Relaxed structures: P-3m1 TiS2(0001) on P41212 SiO2(101)

9 cells of TiS2(0001) on 2 of SiO2(101), with [11-20] along [1-1-1]; the film is strained by −3.2% and −4.6% in the plane and +3.7% along its normal. The learned potential PET-MAD placed the film on the substrate, for up to three pairs of terminations. DFT then relaxed up to 6 Å on each side of the interface, with the rest of the substrate held and the rest of the film rigid, and the same atoms of each slab alone.

The interface (80 O, 72 S, 40 Si and 36 Ti atoms), relaxed in r2SCAN+rVV10:
228
Lattice="4.9536 8.4577 0 -4.9536 8.4577 0 0 0 56" pbc="T T F"
O -1.046 5.023 7.103
O -1.047 13.48 7.103
Si -0.746 5.911 8.318
O -1.033 7.579 8.256
O 3.921 7.579 8.256
Si -0.746 14.369 8.318
O 0.823 5.942 8.858
O 0.823 14.4 8.858
O -0.398 1.629 9.068
O -2.837 9.314 9.068
O 2.117 9.314 9.068
O -0.398 10.087 9.068
Si 1.109 2.041 9.175
Si 1.109 10.499 9.175
Si -1.317 8.712 9.304
Si 3.637 8.712 9.304
O 1.571 3.469 9.521
O 1.571 11.927 9.521
O -1.627 5.465 9.68
O -1.627 13.923 9.68
Si 1.78 5.123 9.812
Si 1.78 13.581 9.812
O -1.165 8.297 10.846
O 3.789 8.297 10.846
O 1.321 5.317 11.338
O 1.321 13.775 11.338
Si -0.966 8.776 12.384
Si 3.987 8.776 12.384
O -1.3 10.358 12.386
O 3.653 10.358 12.386
Si 0.964 4.868 12.826
O -4.385 8.535 12.816
O 0.569 8.535 12.816
Si 0.964 13.326 12.826
O -0.569 4.381 12.919
O -0.569 12.838 12.919
O 1.908 3.646 13.292
O 1.908 12.104 13.292
Si -1.513 3.158 13.386
O -1.908 7.95 13.396
O 3.046 7.95 13.396
Si -1.513 11.616 13.386
O 1.174 6.131 13.805
Si -3.441 7.708 13.83
Si 1.512 7.708 13.83
O 1.174 14.589 13.805
O -1.174 2.687 14.891
O -1.174 11.144 14.891
O -3.651 8.242 15.336
O 1.303 8.242 15.336
Si -0.964 3.22 16.397
O -1.302 4.797 16.421
Si -0.964 11.678 16.397
O -1.303 13.255 16.421
O 0.569 2.978 16.831
Si -3.989 7.77 16.841
Si 0.964 7.77 16.841
O 0.569 11.436 16.831
O -0.569 7.282 16.934
O -0.569 15.74 16.934
O -3.046 6.547 17.307
O 1.908 6.547 17.307
Si -1.513 6.06 17.401
Si 3.441 6.06 17.401
O -1.908 10.851 17.411
O 3.046 10.851 17.411
O -3.779 9.033 17.82
O 1.174 9.033 17.82
Si -3.441 10.61 17.845
Si 1.512 10.61 17.845
O -1.174 5.588 18.906
O -1.174 14.046 18.906
O 1.302 2.685 19.351
O 1.303 11.143 19.351
Si -0.964 6.121 20.412
O -1.302 7.698 20.436
O 3.651 7.698 20.436
Si -0.964 14.579 20.412
O 0.569 5.88 20.846
O 0.569 14.337 20.846
O -0.569 1.726 20.95
Si 0.964 2.213 20.856
O -0.569 10.183 20.95
Si 0.964 10.671 20.856
O -3.046 9.449 21.322
O 1.908 9.449 21.322
O -1.908 5.295 21.426
O 3.046 5.295 21.426
Si -1.513 8.961 21.416
Si 3.441 8.961 21.416
O 1.18 3.466 21.829
Si 1.509 5.039 21.849
O 1.182 11.918 21.82
Si 1.508 13.489 21.886
O -1.097 8.63 22.937
O 3.809 8.652 22.928
O 1.245 5.514 23.358
O 1.268 13.789 23.459
O -3.927 8.475 24.313
Si 4.432 8.945 24.377
Si -0.654 8.735 24.485
O 0.925 8.367 24.569
O -0.739 2.005 24.915
Si 1.278 4.947 24.868
O -2.74 12.093 24.999
Si 1.158 13.302 25.018
O -0.963 10.175 25.164
O -1.575 7.658 25.273
O 3.59 7.936 25.299
O -0.201 4.548 25.354
O 2.31 12.226 25.42
O -0.256 12.645 25.437
Si -3.166 7.727 25.551
Si 2.022 7.758 25.604
O 1.839 6.17 25.741
Si -1.136 3.314 25.792
Si -1.422 11.587 25.793
O 1.259 14.697 25.811
O -3.602 8.755 26.738
O 1.762 8.687 26.911
S -0.758 2.987 27.937
S -2.156 11.475 27.906
S -2.285 5.87 28.331
S 0.905 5.919 28.324
S 0.979 11.404 28.297
S -0.69 14.346 28.277
S -3.898 8.628 28.374
S -0.677 8.638 28.404
S 2.476 8.612 28.411
Ti 1.011 4.025 29.573
Ti 4.274 9.531 29.672
Ti -0.623 12.438 29.67
Ti 2.541 12.457 29.703
Ti 2.618 6.745 29.803
Ti -2.279 9.498 29.846
Ti 0.949 15.233 29.76
Ti -0.677 6.751 29.894
Ti 0.938 9.589 29.945
S 0.935 2.131 31.004
S -0.633 4.781 31.136
S 2.598 4.791 31.128
S 4.271 7.705 31.2
S 2.691 10.55 31.156
S 0.968 13.319 31.206
S -2.348 7.705 31.293
S 0.977 7.674 31.321
S -0.73 10.603 31.252
S -0.683 2.981 34.112
S -2.334 5.8 34.112
S 0.968 5.8 34.112
S -3.985 8.62 34.112
S -0.683 8.62 34.112
S 2.62 8.62 34.112
S -2.334 11.439 34.112
S 0.968 11.439 34.112
S -0.683 14.258 34.112
Ti 0.969 3.915 35.572
Ti -0.683 6.735 35.572
Ti 2.62 6.735 35.572
Ti -2.334 9.554 35.572
Ti 0.969 9.554 35.572
Ti 4.271 9.554 35.572
Ti -0.683 12.373 35.572
Ti 2.62 12.373 35.572
Ti 0.969 15.192 35.572
S 0.968 2.032 37.031
S -0.683 4.851 37.031
S 2.62 4.851 37.031
S -2.334 7.67 37.031
S 0.968 7.67 37.031
S 4.271 7.67 37.031
S -0.683 10.489 37.031
S 2.62 10.489 37.031
S 0.968 13.309 37.031
S -0.683 2.981 40.047
S -2.334 5.8 40.047
S 0.968 5.8 40.047
S -3.985 8.62 40.047
S -0.683 8.62 40.047
S 2.62 8.62 40.047
S -2.334 11.439 40.047
S 0.968 11.439 40.047
S -0.683 14.258 40.047
Ti 0.969 3.915 41.506
Ti -0.683 6.735 41.506
Ti 2.62 6.735 41.506
Ti -2.334 9.554 41.506
Ti 0.969 9.554 41.506
Ti 4.271 9.554 41.506
Ti -0.683 12.373 41.506
Ti 2.62 12.373 41.506
Ti 0.969 15.192 41.506
S 0.968 2.032 42.965
S -0.683 4.851 42.965
S 2.62 4.851 42.965
S -2.334 7.67 42.965
S 0.968 7.67 42.965
S 4.271 7.67 42.965
S -0.683 10.489 42.965
S 2.62 10.489 42.965
S 0.968 13.309 42.965
S -0.682 2.965 45.933
S -2.333 5.785 45.933
S 0.969 5.785 45.933
S -3.985 8.604 45.933
S -0.682 8.604 45.933
S 2.62 8.604 45.933
S -2.333 11.423 45.933
S 0.969 11.423 45.933
S -0.682 14.242 45.933
Ti 0.967 3.905 47.387
Ti -0.685 6.725 47.387
Ti 2.618 6.725 47.387
Ti -2.336 9.544 47.387
Ti 0.967 9.544 47.387
Ti 4.269 9.544 47.387
Ti -0.685 12.363 47.387
Ti 2.618 12.363 47.387
Ti 0.966 15.183 47.387
S 0.969 2.017 48.85
S -0.683 4.836 48.85
S 2.62 4.836 48.85
S -2.334 7.655 48.85
S 0.969 7.655 48.85
S 4.271 7.655 48.85
S -0.683 10.475 48.85
S 2.62 10.475 48.85
S 0.969 13.294 48.85

The strained slab of P-3m1 TiS2(0001) alone (72 S and 36 Ti atoms), relaxed in r2SCAN+rVV10:
108
Lattice="4.9536 8.4577 0 -4.9536 8.4577 0 0 0 34.56" pbc="T T F"
S -0.679 3.001 6.964
S -2.33 5.821 6.964
S 0.973 5.82 6.963
S -3.981 8.64 6.964
S -0.677 8.639 6.963
S 2.625 8.64 6.963
S -2.329 11.46 6.963
S 0.973 11.459 6.964
S -0.677 14.279 6.964
Ti 0.976 3.936 8.428
Ti -0.675 6.756 8.429
Ti 2.626 6.756 8.427
Ti -2.329 9.573 8.425
Ti 0.975 9.576 8.428
Ti 4.277 9.576 8.429
Ti -0.676 12.393 8.428
Ti 2.628 12.396 8.429
Ti 0.974 15.213 8.43
S 0.974 2.053 9.883
S -0.678 4.872 9.883
S 2.624 4.872 9.882
S -2.329 7.692 9.883
S 0.974 7.691 9.883
S 4.275 7.691 9.883
S -0.678 10.51 9.882
S 2.624 10.51 9.883
S 0.973 13.33 9.883
S -0.678 2.987 12.859
S -2.33 5.807 12.859
S 0.973 5.807 12.859
S -3.981 8.626 12.859
S -0.678 8.626 12.859
S 2.624 8.626 12.859
S -2.33 11.445 12.859
S 0.973 11.445 12.859
S -0.678 14.264 12.859
Ti 0.973 3.922 14.319
Ti -0.678 6.741 14.319
Ti 2.624 6.741 14.319
Ti -2.329 9.56 14.319
Ti 0.973 9.56 14.319
Ti 4.276 9.56 14.319
Ti -0.678 12.38 14.319
Ti 2.624 12.38 14.319
Ti 0.973 15.199 14.319
S 0.973 2.038 15.778
S -0.678 4.857 15.778
S 2.624 4.857 15.778
S -2.33 7.676 15.778
S 0.973 7.676 15.778
S 4.275 7.676 15.778
S -0.678 10.496 15.778
S 2.624 10.496 15.778
S 0.973 13.315 15.778
S -0.678 2.987 18.794
S -2.33 5.807 18.794
S 0.973 5.807 18.794
S -3.981 8.626 18.794
S -0.678 8.626 18.794
S 2.624 8.626 18.794
S -2.33 11.445 18.794
S 0.973 11.445 18.794
S -0.678 14.264 18.794
Ti 0.973 3.922 20.253
Ti -0.678 6.741 20.253
Ti 2.624 6.741 20.253
Ti -2.329 9.56 20.253
Ti 0.973 9.56 20.253
Ti 4.276 9.56 20.253
Ti -0.678 12.38 20.253
Ti 2.624 12.38 20.253
Ti 0.973 15.199 20.253
S 0.973 2.038 21.712
S -0.678 4.857 21.712
S 2.624 4.857 21.712
S -2.33 7.676 21.712
S 0.973 7.676 21.712
S 4.275 7.676 21.712
S -0.678 10.496 21.712
S 2.624 10.496 21.712
S 0.973 13.315 21.712
S -0.678 2.972 24.68
S -2.329 5.791 24.68
S 0.974 5.791 24.68
S -3.98 8.61 24.68
S -0.678 8.61 24.68
S 2.625 8.61 24.68
S -2.329 11.429 24.68
S 0.974 11.429 24.68
S -0.678 14.249 24.68
Ti 0.971 3.912 26.134
Ti -0.68 6.731 26.134
Ti 2.622 6.731 26.134
Ti -2.332 9.55 26.134
Ti 0.971 9.55 26.134
Ti 4.273 9.55 26.134
Ti -0.68 12.37 26.134
Ti 2.622 12.37 26.134
Ti 0.971 15.189 26.134
S 0.973 2.023 27.597
S -0.678 4.842 27.597
S 2.624 4.842 27.597
S -2.329 7.662 27.597
S 0.973 7.662 27.597
S 4.276 7.662 27.597
S -0.678 10.481 27.597
S 2.624 10.481 27.597
S 0.973 13.3 27.597
